Relaxed structures from a DFT study of these cases:
- gaseous AlF2(CH3)
- the reaction Al* + 3 F* → Al vacancy + AlF3(g) at a top Al atom (originally bonded to 3 O and 3 F) on fluorinated α-Al2O3(0001), with 15.3 F per nm²
- the reaction Al* + 3 F* + CH4(g) → Al vacancy + AlF2(CH3)(g) + HF(g) at a top Al atom (originally bonded to 3 O and 3 F) on fluorinated α-Al2O3(0001), with 15.3 F per nm²
- the reaction Al(CH3)* + 2 F* → Al vacancy + AlF2(CH3)(g) at a top Al atom (originally bonded to 3 O and 3 F) on fluorinated α-Al2O3(0001), with 15.3 F per nm²
- the reaction Al* + F* + CH4(g) → Al(CH3)* + HF(g) at a top Al atom (originally bonded to 3 O and 3 F) on fluorinated α-Al2O3(0001), with 15.3 F per nm²
- a top Al atom (originally bonded to 3 O and 3 F) carrying 1 CH3 (the surface has 1 F fewer) on fluorinated α-Al2O3(0001), with 15.3 F per nm²
- the reaction Al* + 3 F* + Al(CH3)3(g) → Al vacancy + AlF2(CH3)(g) + AlF(CH3)2(g) at a top Al atom (originally bonded to 3 O and 3 F) on fluorinated α-Al2O3(0001), with 15.3 F per nm²
- the reaction Al* + F* + Al(CH3)3(g) → Al(CH3)* + AlF(CH3)2(g) at a top Al atom (originally bonded to 3 O and 3 F) on fluorinated α-Al2O3(0001), with 15.3 F per nm²

They can include metastable forms and reference structures, such as a clean host or a free molecule. Learned potentials proposed many of the starting structures, and made any amorphous part.

A slab (42 Al, 1 C, 41 F, 3 H and 42 O atoms), relaxed in r2SCAN+rVV10 with the first 28 atoms held:
129
Lattice="12.5758 0 0 -6.2879 10.891 0 0 0 25" pbc="T T F"
F 10.91 0.639 6
F 1.387 1.123 6.001
F 3.873 1.349 6.001
F 6.419 2.195 6.001
F 9.472 2.679 6
F -0.618 2.905 6
F 1.928 3.751 6
F 4.981 4.235 6
F 7.466 4.461 6
F -2.563 5.307 6
F 0.489 5.791 6
F 2.975 6.017 6
F 5.521 6.863 6
F -4.002 7.347 6
F -1.516 7.573 6
F 1.03 8.419 6.001
F 4.082 8.903 6
F 6.568 9.129 6
F -3.462 9.975 6
F -0.409 10.459 6
F 2.077 10.684 6
Al 5.391 1.038 6.824
Al 0.899 2.593 6.824
Al 8.984 4.149 6.824
Al 4.492 5.705 6.824
Al 0.001 7.261 6.824
Al -4.491 8.817 6.824
Al 3.594 10.373 6.824
Al 2.694 0.519 7.153
Al 10.782 2.072 7.156
Al 6.289 3.63 7.152
Al 1.797 5.187 7.152
Al -2.695 6.742 7.151
Al 5.391 8.301 7.154
Al 0.899 9.854 7.151
O 4.281 0.078 8.062
O 6.779 0.558 8.064
O 9.607 0.923 8.067
O -0.212 1.631 8.075
O 2.285 2.112 8.068
O 5.112 2.481 8.064
O 7.875 3.187 8.066
O 10.374 3.665 8.068
O 0.619 4.035 8.069
O 3.38 4.743 8.066
O 5.88 5.223 8.065
O 8.707 5.59 8.064
O -1.109 6.301 8.062
O 1.389 6.78 8.064
O 4.215 7.147 8.065
O 6.974 7.856 8.064
O -3.103 8.334 8.061
O -0.276 8.703 8.064
O 2.482 9.412 8.063
O 4.98 9.895 8.07
O -4.768 10.263 8.069
Al 8.089 1.555 8.878
Al 3.593 3.111 8.878
Al -0.9 4.672 8.875
Al 7.19 6.223 8.877
Al 2.696 7.782 8.878
Al -1.798 9.335 8.875
Al -6.286 10.887 8.905
Al 5.39 1.036 9.421
Al 0.893 2.594 9.431
Al 8.986 4.14 9.431
Al 4.493 5.706 9.423
Al 0.002 7.263 9.422
Al -4.496 8.821 9.426
Al 3.594 10.376 9.427
O 8.357 0.112 10.236
O 3.869 1.669 10.236
O 6.692 2.043 10.237
O 9.201 2.51 10.25
O 2.201 3.594 10.248
O 4.702 4.075 10.241
O 7.465 4.78 10.241
O -2.285 5.158 10.23
O 0.214 5.629 10.236
O 2.972 6.335 10.239
O 5.801 6.706 10.236
O 8.297 7.187 10.238
O -1.518 7.891 10.237
O 1.309 8.261 10.239
O 3.806 8.74 10.236
O 6.561 9.457 10.237
O -3.173 9.815 10.225
O -0.68 10.295 10.235
O 11.183 0.486 10.264
O 1.106 0.974 10.264
O -0.617 3.217 10.272
Al 2.7 0.505 11.149
Al 5.397 8.302 11.15
Al 10.797 2.051 11.216
Al 6.285 3.636 11.16
Al 1.798 5.193 11.159
Al -2.698 6.749 11.155
Al 0.9 9.853 11.157
Al -0.022 0.044 11.532
Al 8.068 1.561 11.462
Al 3.594 3.109 11.471
Al -0.908 4.681 11.463
Al 7.187 6.225 11.472
Al 2.702 7.783 11.472
Al -1.789 9.333 11.468
F 7.042 0.401 12.301
F 9.555 1.23 12.322
F 2.585 1.94 12.317
F 5.107 2.802 12.309
F 7.589 3.026 12.31
F -1.978 3.555 12.293
F 0.603 4.395 12.323
F 3.098 4.571 12.315
F 6.156 5.072 12.309
F 8.703 5.913 12.306
F -1.387 6.148 12.303
F 1.673 6.631 12.309
F 4.215 7.455 12.299
F 6.706 7.691 12.306
F -2.826 8.186 12.303
F -0.276 9.015 12.305
F 2.214 9.252 12.307
F 5.247 9.707 12.305
F -4.732 10.503 12.259
F -2.266 10.804 12.299
C -0.386 1.508 12.888
H 0.36 2.293 12.945
H 0.012 0.715 13.537
H 11.334 1.81 13.485

A molecule (1 Al, 1 C, 2 F and 3 H atoms), relaxed in r2SCAN+rVV10:
7
pbc="F F F"
Al 0.023 -0.891 0.494
F -0.178 -2.332 -0.269
F 0.248 -0.96 2.119
C -0.012 0.783 -0.448
H 0.797 1.438 -0.12
H 0.067 0.647 -1.526
H -0.945 1.316 -0.249

A molecule (2 Al, 2 C, 4 F and 6 H atoms), relaxed in r2SCAN+rVV10:
14
pbc="F F F"
Al 1.165 0.017 0.732
F 2.491 -0.108 -0.234
F -0.048 -1.17 0.097
C 1.211 0.169 2.641
H 1.765 1.054 2.96
H 0.206 0.24 3.064
H 1.699 -0.693 3.101
Al -1.174 -0.018 -0.731
F -2.506 0.106 0.225
F 0.035 1.17 -0.09
C -1.204 -0.168 -2.641
H -1.748 -1.058 -2.965
H -1.696 0.69 -3.104
H -0.196 -0.232 -3.056
